Relaxed structures from a DFT study of AlH(CH3CH(CH3)O) adsorbed on Al-terminated Al3Ti(110)

They can include metastable forms and reference structures, such as a clean host or a free molecule. Learned potentials proposed many of the starting structures, and made any amorphous part.

A slab (Al67C3H8OTi18), relaxed in rev-vdW-DF2 with the first 48 atoms held:
97
Lattice="10.842 0 0 -2.7105 12.9145 0 0 0 27.5" pbc="T T F"
Al 1.355 2.152 6
Al 4.066 2.152 6
Al 6.776 2.152 6
Al 9.487 2.152 6
Al -1.355 6.457 6
Al 1.355 6.457 6
Al 4.066 6.457 6
Al 6.776 6.457 6
Al -1.355 10.762 6
Al 1.355 10.762 6
Al 4.066 10.762 6
Al 6.776 10.762 6
Al 0 0 7.355
Ti 2.711 0 7.355
Al 5.421 0 7.355
Ti 8.132 0 7.355
Ti 0 4.305 7.355
Al 2.71 4.305 7.355
Ti 5.421 4.305 7.355
Al 8.132 4.305 7.355
Al 0 8.61 7.355
Ti 2.711 8.61 7.355
Al 5.421 8.61 7.355
Ti 8.131 8.61 7.355
Al 1.355 2.152 8.71
Al 4.066 2.152 8.71
Al 6.776 2.152 8.71
Al 9.487 2.152 8.71
Al -1.355 6.457 8.71
Al 1.355 6.457 8.71
Al 4.066 6.457 8.71
Al 6.776 6.457 8.71
Al -1.355 10.762 8.71
Al 1.355 10.762 8.71
Al 4.066 10.762 8.71
Al 6.776 10.762 8.71
Ti 0 0 10.066
Al 2.711 0 10.066
Ti 5.421 0 10.066
Al 8.132 0 10.066
Al 0 4.305 10.066
Ti 2.71 4.305 10.066
Al 5.421 4.305 10.066
Ti 8.132 4.305 10.066
Ti 0 8.61 10.066
Al 2.711 8.61 10.066
Ti 5.421 8.61 10.066
Al 8.131 8.61 10.066
Al 4.067 2.15 11.405
Al 6.778 2.149 11.379
Al 1.357 2.156 11.378
Al 9.493 2.152 11.437
Al -1.349 6.452 11.414
Al 1.357 6.465 11.391
Al 4.071 6.462 11.409
Al 6.784 6.455 11.407
Al -1.358 10.763 11.408
Al 1.351 10.758 11.406
Al 4.066 10.761 11.411
Al 6.776 10.764 11.411
Ti 2.705 0 12.781
Ti 8.118 0.007 12.786
Ti 0.025 4.3 12.787
Ti 5.43 4.303 12.778
Ti 2.717 8.612 12.786
Ti 8.138 8.604 12.796
Al 2.747 4.327 12.912
Al 8.135 4.261 12.921
Al 10.827 0.034 12.985
Al 0.005 8.599 12.976
Al 5.429 8.613 12.972
Al 2.696 12.894 12.954
Al 6.729 2.13 14.007
Al 1.407 2.151 13.985
Al 1.405 6.484 14.02
Al 4.07 2.158 14.057
Al 6.786 6.443 14.061
Al 9.485 6.434 14.059
Al 4.089 6.455 14.068
Al -1.357 10.761 14.058
Al 1.351 10.76 14.061
Al 4.069 10.767 14.066
Al 6.775 10.771 14.063
Al 9.404 2.103 14.207
Al 0.033 4.159 15.461
O 9.717 2.775 15.946
H 8.826 0.31 16.686
H 7.178 2.281 16.907
H 0.654 4.637 16.865
H 10.533 0.543 17.163
C 9.316 2.338 17.282
C 9.495 0.833 17.39
H 7.791 3.88 17.41
C 7.895 2.797 17.566
H 10.011 2.848 17.971
H 9.254 0.494 18.408
H 7.624 2.567 18.607

A slab (Al67C3H8OTi18), relaxed in rev-vdW-DF2 with the first 48 atoms held:
97
Lattice="10.842 0 0 -2.7105 12.9145 0 0 0 27.5" pbc="T T F"
Al 1.355 2.152 6
Al 4.066 2.152 6
Al 6.776 2.152 6
Al 9.487 2.152 6
Al -1.355 6.457 6
Al 1.355 6.457 6
Al 4.066 6.457 6
Al 6.776 6.457 6
Al -1.355 10.762 6
Al 1.355 10.762 6
Al 4.066 10.762 6
Al 6.776 10.762 6
Al 0 0 7.355
Ti 2.711 0 7.355
Al 5.421 0 7.355
Ti 8.132 0 7.355
Ti 0 4.305 7.355
Al 2.71 4.305 7.355
Ti 5.421 4.305 7.355
Al 8.132 4.305 7.355
Al 0 8.61 7.355
Ti 2.711 8.61 7.355
Al 5.421 8.61 7.355
Ti 8.131 8.61 7.355
Al 1.355 2.152 8.71
Al 4.066 2.152 8.71
Al 6.776 2.152 8.71
Al 9.487 2.152 8.71
Al -1.355 6.457 8.71
Al 1.355 6.457 8.71
Al 4.066 6.457 8.71
Al 6.776 6.457 8.71
Al -1.355 10.762 8.71
Al 1.355 10.762 8.71
Al 4.066 10.762 8.71
Al 6.776 10.762 8.71
Ti 0 0 10.066
Al 2.711 0 10.066
Ti 5.421 0 10.066
Al 8.132 0 10.066
Al 0 4.305 10.066
Ti 2.71 4.305 10.066
Al 5.421 4.305 10.066
Ti 8.132 4.305 10.066
Ti 0 8.61 10.066
Al 2.711 8.61 10.066
Ti 5.421 8.61 10.066
Al 8.131 8.61 10.066
Al 6.778 2.144 11.388
Al 9.492 2.149 11.409
Al 1.363 2.155 11.409
Al 4.073 2.156 11.418
Al -1.355 6.46 11.406
Al 1.356 6.461 11.384
Al 4.071 6.457 11.43
Al 6.779 6.454 11.384
Al -1.357 10.766 11.409
Al 1.354 10.764 11.409
Al 4.064 10.76 11.412
Al 6.776 10.761 11.407
Ti 2.716 0.012 12.795
Ti 0.009 4.306 12.78
Ti 5.447 4.312 12.785
Ti 2.698 8.603 12.788
Ti 8.127 8.61 12.78
Ti 5.428 12.907 12.788
Al 2.712 4.344 12.912
Al 8.167 4.287 12.915
Al 0.008 -0.001 12.97
Al 5.426 0.009 12.982
Al -0.013 8.628 12.953
Al 5.408 8.579 12.98
Al 6.825 2.13 14.019
Al 1.304 6.48 14.016
Al 6.829 6.458 13.995
Al 1.365 2.166 14.062
Al 4.066 2.179 14.063
Al 9.508 2.156 14.067
Al -1.353 6.455 14.06
Al -1.355 10.763 14.065
Al 1.36 10.761 14.062
Al 4.06 10.752 14.065
Al 6.774 10.758 14.057
Al 3.985 6.505 14.177
Al 5.435 4.461 15.469
O 4.244 5.838 15.912
H 6.079 3.951 16.849
H 2.784 6.957 16.826
H 2.153 4.553 16.962
C 3.539 6.211 17.138
H 5.011 7.724 17.623
C 2.839 4.988 17.705
H 3.574 4.223 18.002
C 4.527 6.856 18.095
H 5.305 6.136 18.389
H 2.254 5.263 18.595
H 4.009 7.2 19.002

A slab (Al67C3H8OTi18), relaxed in rev-vdW-DF2 with the first 48 atoms held:
97
Lattice="10.842 0 0 -2.7105 12.9145 0 0 0 27.5" pbc="T T F"
Al 1.355 2.152 6
Al 4.066 2.152 6
Al 6.776 2.152 6
Al 9.487 2.152 6
Al -1.355 6.457 6
Al 1.355 6.457 6
Al 4.066 6.457 6
Al 6.776 6.457 6
Al -1.355 10.762 6
Al 1.355 10.762 6
Al 4.066 10.762 6
Al 6.776 10.762 6
Al 0 0 7.355
Ti 2.711 0 7.355
Al 5.421 0 7.355
Ti 8.132 0 7.355
Ti 0 4.305 7.355
Al 2.71 4.305 7.355
Ti 5.421 4.305 7.355
Al 8.132 4.305 7.355
Al 0 8.61 7.355
Ti 2.711 8.61 7.355
Al 5.421 8.61 7.355
Ti 8.131 8.61 7.355
Al 1.355 2.152 8.71
Al 4.066 2.152 8.71
Al 6.776 2.152 8.71
Al 9.487 2.152 8.71
Al -1.355 6.457 8.71
Al 1.355 6.457 8.71
Al 4.066 6.457 8.71
Al 6.776 6.457 8.71
Al -1.355 10.762 8.71
Al 1.355 10.762 8.71
Al 4.066 10.762 8.71
Al 6.776 10.762 8.71
Ti 0 0 10.066
Al 2.711 0 10.066
Ti 5.421 0 10.066
Al 8.132 0 10.066
Al 0 4.305 10.066
Ti 2.71 4.305 10.066
Al 5.421 4.305 10.066
Ti 8.132 4.305 10.066
Ti 0 8.61 10.066
Al 2.711 8.61 10.066
Ti 5.421 8.61 10.066
Al 8.131 8.61 10.066
Al 6.771 2.148 11.409
Al 9.485 2.145 11.391
Al 1.349 2.157 11.414
Al 4.058 2.155 11.407
Al 1.349 6.458 11.437
Al 4.064 6.461 11.379
Al 6.776 6.46 11.405
Al 9.485 6.454 11.378
Al -1.352 10.761 11.408
Al 1.356 10.76 11.411
Al 4.066 10.763 11.411
Al 6.78 10.766 11.406
Ti 2.704 0.005 12.795
Ti -0.024 4.31 12.787
Ti 5.412 4.307 12.778
Ti 2.724 8.603 12.785
Ti 8.138 8.61 12.781
Ti 5.415 12.912 12.786
Al 2.707 4.349 12.922
Al 8.096 4.283 12.913
Al 10.838 0.011 12.976
Al 0.015 8.575 12.985
Al 5.436 8.631 12.954
Al 2.702 12.911 12.972
Al 9.437 2.126 14.02
Al 4.114 6.48 14.006
Al 9.436 6.458 13.985
Al 1.358 2.175 14.059
Al 4.056 2.167 14.061
Al 6.754 2.155 14.068
Al 6.773 6.452 14.057
Al -1.353 10.763 14.059
Al 1.357 10.754 14.063
Al 4.063 10.757 14.066
Al 6.781 10.764 14.061
Al 1.439 6.509 14.206
Al -0.028 4.452 15.461
O 1.13 5.837 15.946
H 1.877 8.344 16.692
H -0.648 3.975 16.865
H 3.644 6.486 16.9
H 0.193 8.008 17.188
C 1.516 6.289 17.282
H 3.134 4.842 17.38
C 1.248 7.78 17.401
C 2.964 5.915 17.553
H 0.857 5.734 17.973
H 1.481 8.128 18.418
H 3.225 6.145 18.596

A slab (Al67C3H8OTi18), relaxed in rev-vdW-DF2 with the first 48 atoms held:
97
Lattice="10.842 0 0 -2.7105 12.9145 0 0 0 27.5" pbc="T T F"
Al 1.355 2.152 6
Al 4.066 2.152 6
Al 6.776 2.152 6
Al 9.487 2.152 6
Al -1.355 6.457 6
Al 1.355 6.457 6
Al 4.066 6.457 6
Al 6.776 6.457 6
Al -1.355 10.762 6
Al 1.355 10.762 6
Al 4.066 10.762 6
Al 6.776 10.762 6
Al 0 0 7.355
Ti 2.711 0 7.355
Al 5.421 0 7.355
Ti 8.132 0 7.355
Ti 0 4.305 7.355
Al 2.71 4.305 7.355
Ti 5.421 4.305 7.355
Al 8.132 4.305 7.355
Al 0 8.61 7.355
Ti 2.711 8.61 7.355
Al 5.421 8.61 7.355
Ti 8.131 8.61 7.355
Al 1.355 2.152 8.71
Al 4.066 2.152 8.71
Al 6.776 2.152 8.71
Al 9.487 2.152 8.71
Al -1.355 6.457 8.71
Al 1.355 6.457 8.71
Al 4.066 6.457 8.71
Al 6.776 6.457 8.71
Al -1.355 10.762 8.71
Al 1.355 10.762 8.71
Al 4.066 10.762 8.71
Al 6.776 10.762 8.71
Ti 0 0 10.066
Al 2.711 0 10.066
Ti 5.421 0 10.066
Al 8.132 0 10.066
Al 0 4.305 10.066
Ti 2.71 4.305 10.066
Al 5.421 4.305 10.066
Ti 8.132 4.305 10.066
Ti 0 8.61 10.066
Al 2.711 8.61 10.066
Ti 5.421 8.61 10.066
Al 8.131 8.61 10.066
Al 1.347 2.149 11.408
Al 9.48 2.148 11.417
Al 4.061 2.156 11.409
Al 6.774 2.16 11.388
Al -1.354 6.455 11.409
Al 1.358 6.453 11.409
Al 4.067 6.459 11.407
Al 6.778 6.459 11.412
Al -1.356 10.758 11.384
Al 1.355 10.759 11.406
Al 4.063 10.766 11.386
Al 6.771 10.763 11.431
Ti -0.005 4.293 12.795
Ti 5.414 4.312 12.788
Ti 2.715 8.609 12.78
Ti 8.145 8.616 12.788
Ti -0.009 12.913 12.78
Ti 5.395 12.908 12.784
Al 5.386 0.017 12.914
Al 8.13 12.875 12.911
Al 2.703 4.305 12.97
Al 8.126 4.295 12.982
Al 0.014 8.59 12.953
Al 5.434 8.641 12.98
Al 6.728 2.175 14.019
Al -1.303 10.739 14.014
Al 4.015 10.76 13.997
Al 1.346 2.139 14.061
Al 4.044 2.148 14.067
Al 9.488 2.126 14.062
Al 1.355 6.456 14.065
Al 4.069 6.461 14.057
Al 6.783 6.467 14.065
Al 9.482 6.457 14.062
Al 1.354 10.764 14.06
Al 6.858 10.715 14.18
Al 5.407 12.76 15.469
O 6.602 11.387 15.915
H 7.476 0.361 16.848
H 8.107 10.318 16.817
H -2.109 12.727 16.802
C 7.363 11.077 17.125
C 8.084 12.328 17.597
H 5.922 9.588 17.756
H 10.071 0.191 17.891
C 6.423 10.48 18.159
H 5.657 11.213 18.451
H -2.13 12.099 18.471
H 6.985 10.186 19.057

A slab (Al67C3H8OTi18), relaxed in rev-vdW-DF2 with the first 48 atoms held:
97
Lattice="10.842 0 0 -2.7105 12.9145 0 0 0 27.5" pbc="T T F"
Al 1.355 2.152 6
Al 4.066 2.152 6
Al 6.776 2.152 6
Al 9.487 2.152 6
Al -1.355 6.457 6
Al 1.355 6.457 6
Al 4.066 6.457 6
Al 6.776 6.457 6
Al -1.355 10.762 6
Al 1.355 10.762 6
Al 4.066 10.762 6
Al 6.776 10.762 6
Al 0 0 7.355
Ti 2.711 0 7.355
Al 5.421 0 7.355
Ti 8.132 0 7.355
Ti 0 4.305 7.355
Al 2.71 4.305 7.355
Ti 5.421 4.305 7.355
Al 8.132 4.305 7.355
Al 0 8.61 7.355
Ti 2.711 8.61 7.355
Al 5.421 8.61 7.355
Ti 8.131 8.61 7.355
Al 1.355 2.152 8.71
Al 4.066 2.152 8.71
Al 6.776 2.152 8.71
Al 9.487 2.152 8.71
Al -1.355 6.457 8.71
Al 1.355 6.457 8.71
Al 4.066 6.457 8.71
Al 6.776 6.457 8.71
Al -1.355 10.762 8.71
Al 1.355 10.762 8.71
Al 4.066 10.762 8.71
Al 6.776 10.762 8.71
Ti 0 0 10.066
Al 2.711 0 10.066
Ti 5.421 0 10.066
Al 8.132 0 10.066
Al 0 4.305 10.066
Ti 2.71 4.305 10.066
Al 5.421 4.305 10.066
Ti 8.132 4.305 10.066
Ti 0 8.61 10.066
Al 2.711 8.61 10.066
Ti 5.421 8.61 10.066
Al 8.131 8.61 10.066
Al 9.49 2.148 11.409
Al 1.357 2.154 11.407
Al 4.068 2.155 11.411
Al 6.778 2.151 11.409
Al -1.355 6.454 11.407
Al 1.353 6.461 11.382
Al 4.06 6.457 11.436
Al 6.775 6.454 11.378
Al -1.36 10.766 11.408
Al 1.354 10.77 11.388
Al 4.059 10.758 11.417
Al 6.768 10.759 11.409
Ti 2.704 0.008 12.787
Ti 0.005 4.304 12.779
Ti 5.435 4.313 12.786
Ti 2.686 8.603 12.785
Ti 8.123 8.609 12.778
Ti 5.417 12.904 12.794
Al -0.035 8.629 12.914
Al 5.418 8.569 12.919
Al 10.835 0.001 12.97
Al 2.727 4.341 12.985
Al 8.146 4.284 12.955
Al 2.706 12.907 12.98
Al 6.827 6.437 14.002
Al 1.303 6.454 13.99
Al 1.308 10.788 14.017
Al 1.36 2.157 14.057
Al 4.073 2.162 14.062
Al 6.772 2.152 14.063
Al 9.488 2.151 14.066
Al 9.484 6.46 14.06
Al 4.068 10.74 14.062
Al 6.767 10.747 14.062
Al -1.376 10.759 14.066
Al 4.15 6.415 14.208
Al 2.671 8.466 15.459
O 3.834 7.086 15.946
H 5.286 4.892 16.696
H 6.432 7.224 16.821
H 2.056 8.954 16.862
H 3.581 4.742 17.201
C 4.357 6.768 17.276
C 4.528 5.264 17.404
H 5.478 8.626 17.375
C 5.64 7.547 17.516
H 3.58 7.116 17.979
H 4.854 5.008 18.423
H 5.998 7.383 18.543
